Relaxed surfaces of Ag2Al2TeSe3 (C2)

Miller indices refer to the conventional cell with roughly a = 12.7 Å, b = 6.1 Å, c = 6.2 Å, beta = 117.8°. A slab's termination, or an adsorbate's site, needn't be the most stable one. Unless it was free, the lattice is the bulk crystal's, which may come from another functional.

A (001) slab (6 Ag, 6 Al, 9 Se and 3 Te atoms), relaxed in r2SCAN+rVV10 with the first 10 atoms held:
24
Lattice="6.0129 0 0 3.0065 6.2867 0 0 0 29.8171" pbc="T T F"
Ag 5.997 4.889 11.751
Se 4.612 0.53 12.633
Al 3.142 2.343 13.175
Se 4.415 4.281 13.777
Al 3.142 6.219 14.38
Se 1.606 1.745 14.922
Ag 5.997 3.672 15.804
Te 7.732 5.708 16.494
Ag 2.991 1.456 17.184
Se 4.612 3.383 18.066
Se 7.565 4.067 7.298
Se 4.424 1.584 8.096
Al 6.495 5.749 8.445
Al 3.115 3.411 8.933
Se 4.489 5.33 9.6
Ag 5.748 1.014 10.271
Te 1.72 2.839 11.067
Al 3.145 5.188 18.595
Se 1.37 0.884 19.189
Al 6.043 2.764 19.93
Se 7.473 4.723 20.253
Ag 3.383 0.855 20.826
Ag 3.204 3.616 21.63
Te 5.249 2.166 22.319

A (101) slab (10 Ag, 10 Al, 15 Se and 5 Te atoms), relaxed in r2SCAN+rVV10 with the first 8 atoms held:
40
Lattice="6.0129 0 0 0 16.3561 0 0 0 23.0862" pbc="T T F"
Se 1.606 4.733 11.377
Se 1.409 0.815 11.543
Al 0.135 2.843 11.467
Te 1.72 8.993 11.543
Ag 5.997 11.142 11.518
Ag 5.997 6.844 11.568
Al 0.135 15.143 11.619
Se 1.606 13.253 11.71
Se 1.725 0.254 6.88
Te 2.033 4.558 7.077
Se 1.4 12.709 7.109
Se 1.659 8.931 7.55
Al 0.693 14.858 7.86
Ag 0.609 2.388 7.962
Ag 0.511 6.51 8.068
Al 0.52 10.846 8.223
Ag 2.762 0.798 9.233
Se 4.485 10.821 9.342
Al 3.082 4.682 9.379
Al 3.168 8.77 9.384
Ag 2.785 12.96 9.354
Te 4.704 15.002 9.443
Se 4.393 6.753 9.496
Se 4.602 2.801 9.63
Se 4.602 15.185 13.457
Te 4.704 2.984 13.643
Se 4.393 11.233 13.59
Ag 2.785 5.026 13.732
Se 4.485 7.165 13.745
Al 3.168 9.216 13.702
Al 3.082 13.304 13.707
Ag 2.762 0.832 13.854
Al 0.52 7.14 14.863
Ag 0.511 11.476 15.018
Ag 0.609 15.598 15.124
Al 0.693 3.128 15.226
Se 1.659 9.055 15.536
Se 1.4 5.277 15.977
Te 2.033 13.428 16.009
Se 1.725 1.376 16.206

A (20-1) slab (6 Ag, 6 Al, 9 Se and 3 Te atoms), relaxed in r2SCAN+rVV10 with the first 10 atoms held:
24
Lattice="6.0129 0 0 3.0065 6.4267 0 0 0 29.38" pbc="T T F"
Ag 2.991 5.923 11.551
Se 7.619 3.856 12.515
Al 3.142 2.061 12.943
Te 1.72 0 13.64
Al 6.148 4.366 14.337
Se 4.612 2.57 14.765
Ag 5.997 0.504 15.729
Se 7.422 4.892 16.297
Ag 2.991 2.854 16.865
Se 1.606 0.788 17.829
Se 4.684 0.378 7.347
Te 1.657 2.837 7.982
Al 2.762 5.099 8.437
Al 3.123 0.947 9.013
Se 4.752 5.432 9.616
Ag 6.277 3.286 10.293
Se 4.389 1.528 10.982
Al 6.141 5.424 18.251
Te 4.757 3.327 18.962
Al 6.242 1.3 19.755
Se 7.754 5.812 20
Ag 2.636 3.353 20.663
Ag 2.956 0.531 21.263
Se 0.977 1.835 21.918

A (11-1) slab (6 Ag, 6 Al, 9 Se and 3 Te atoms), relaxed in r2SCAN+rVV10 with the first 8 atoms held:
24
Lattice="6.9686 0 0 -1.7999 6.863 0 0 0 25.3836" pbc="T T F"
Se 4.287 0.851 11.494
Ag 0.049 6.63 11.533
Al 4.411 3.238 11.728
Se -0.288 4 11.828
Se 3.212 3.974 13.668
Al 0.914 3.306 13.788
Ag 3.345 6.61 13.767
Te 0.761 0.714 13.889
Se -0.075 4.466 6.851
Se 4.182 0.579 7.505
Ag 4.95 3.12 7.866
Al 0.299 6.402 8.014
Ag 0.555 3.684 9.267
Se 0.656 0.847 9.369
Al 5.36 0.025 9.497
Te 3.273 4.299 9.663
Se -0.171 4.189 15.727
Al 0.107 6.566 16.017
Se 4.131 0.619 16.094
Ag 4.114 3.506 16.162
Ag 1.352 2.915 17.433
Al 3.808 6.185 17.423
Se 0.704 0.368 17.955
Te 3.408 4.088 18.742

A (110) slab (6 Ag, 6 Al, 9 Se and 3 Te atoms), relaxed in r2SCAN+rVV10 with the first 10 atoms held:
24
Lattice="6.1369 0 0 -2.9235 6.3257 0 0 0 29.4484" pbc="T T F"
Ag 1.656 4.778 11.668
Te 3.213 2.651 12.49
Al 1.579 0.711 13.059
Se -0.021 5.148 13.71
Al -1.289 3.238 14.424
Se 0.145 1.369 14.862
Ag 1.847 5.64 15.55
Se 3.524 3.729 16.361
Ag 1.656 1.921 16.958
Te 0.29 6.119 17.781
Te 3.181 5.568 7.187
Se 2.96 1.62 8.244
Al 2.018 3.753 8.486
Al -1.31 6.15 9.083
Se 0.034 4.18 9.658
Ag 4.662 2.024 10.209
Se 0.323 0.261 11.074
Al -1.367 4.203 18.358
Se -0.051 2.293 19
Al 4.763 0.423 19.809
Se 3.222 4.754 20.122
Ag 2.079 2.322 20.481
Ag -1.007 5.876 21.26
Se 3.825 0.988 21.879

A (100) slab (12 Ag, 12 Al, 18 Se and 6 Te atoms), relaxed in r2SCAN+rVV10 with the first 24 atoms held:
48
Lattice="6.0129 0 0 0 12.2739 0 0 0 31.142" pbc="T T F"
Ag 2.991 1.656 12.811
Al 0.135 4.848 12.766
Ag 2.991 7.793 12.811
Al 0.135 10.984 12.766
Se 1.606 3.524 14.119
Se 4.612 6.116 14.107
Se 1.606 9.661 14.119
Se 4.612 12.253 14.107
Ag 5.997 1.847 15.414
Ag 5.997 7.984 15.414
Al 3.142 4.793 15.46
Al 3.142 10.93 15.46
Te 1.72 0.29 16.895
Se 4.415 3.358 16.895
Te 1.72 6.427 16.895
Se 4.415 9.495 16.895
Al 3.142 1.924 18.331
Al 3.142 8.061 18.331
Ag 5.997 4.869 18.376
Ag 5.997 11.006 18.376
Se 4.612 0.601 19.684
Se 1.606 3.192 19.672
Se 4.612 6.738 19.684
Se 1.606 9.329 19.672
Se 0.929 8.871 8.099
Se 5.151 1.163 8.179
Se 4.892 5.64 8.289
Se 1.963 3.309 8.716
Ag 5.339 10.862 8.841
Al 4.277 3.322 8.977
Al 5.885 7.439 9.628
Ag 2.838 5.79 9.734
Al 0.743 1.631 9.843
Ag 2.415 10.05 9.796
Te 4.653 9.328 11.233
Se 1.641 12.218 11.297
Te 5.027 2.93 11.477
Se 1.183 6.51 11.459
Al 0.203 2.003 21.056
Al 0.173 7.923 21.06
Ag 3.053 4.97 21.292
Ag 2.744 10.801 21.549
Al 4.692 0.113 22.218
Se 1.112 0.329 22.463
Se 1.045 6.298 22.493
Ag 2.916 7.932 22.629
Te 4.45 2.774 22.79
Te 4.938 9.633 22.811

A (100) slab (6 Ag, 6 Al, 9 Se and 3 Te atoms), relaxed in r2SCAN+rVV10:
24
Lattice="6.0129 0 0 0 6.1369 0 0 0 31.1086" pbc="T T F"
Se 1.81 2.482 6.944
Ag 2.116 4.468 8.453
Al 0.665 2.024 8.806
Te 4.703 3.403 9.783
Se 1.478 0.189 10.109
Ag 3.231 1.778 11.427
Al 0.08 4.875 11.437
Se 1.592 3.509 12.726
Se 4.601 6.133 12.823
Ag 5.974 1.931 14.088
Al 3.067 4.809 14.109
Te 1.638 0.29 15.554
Se 4.321 3.358 15.554
Al 3.067 1.908 16.999
Ag 5.974 4.786 17.02
Se 4.601 0.584 18.286
Se 1.592 3.208 18.383
Al 0.08 1.841 19.671
Ag 3.231 4.939 19.682
Se 1.478 0.391 21
Te 4.703 3.314 21.325
Al 0.665 4.692 22.303
Ag 2.116 2.248 22.655
Se 1.81 4.235 24.164

A (001) slab (8 Ag, 8 Al, 12 Se and 4 Te atoms), relaxed in r2SCAN+rVV10 with the first 11 atoms held:
32
Lattice="6.0129 0 0 3.0065 6.2867 0 0 0 35.2501" pbc="T T F"
Al 3.142 6.219 14.38
Se 1.606 1.745 14.922
Ag 5.997 3.672 15.804
Te 7.732 5.708 16.494
Ag 2.991 1.456 17.184
Se 4.612 3.383 18.066
Al 3.142 5.197 18.608
Se 1.409 0.848 19.21
Al 6.148 2.786 19.813
Se 7.619 4.599 20.355
Ag 2.991 0.24 21.237
Se 7.538 4.032 7.291
Se 4.417 1.559 8.094
Al 6.483 5.725 8.439
Al 3.099 3.384 8.918
Se 4.449 5.331 9.552
Ag 5.721 1.01 10.291
Te 1.716 2.82 11.062
Ag 6 4.89 11.645
Se 4.588 0.53 12.646
Al 3.135 2.359 13.185
Se 4.433 4.294 13.752
Te 4.728 2.278 21.917
Ag 2.975 4.302 22.623
Se 4.612 6.202 23.528
Al 6.147 1.729 24.023
Se 7.382 3.708 24.631
Al 6.05 5.588 25.386
Se 4.468 1.266 25.689
Ag 3.384 3.686 26.268
Ag 0.206 0.163 27.062
Te 5.248 4.992 27.77
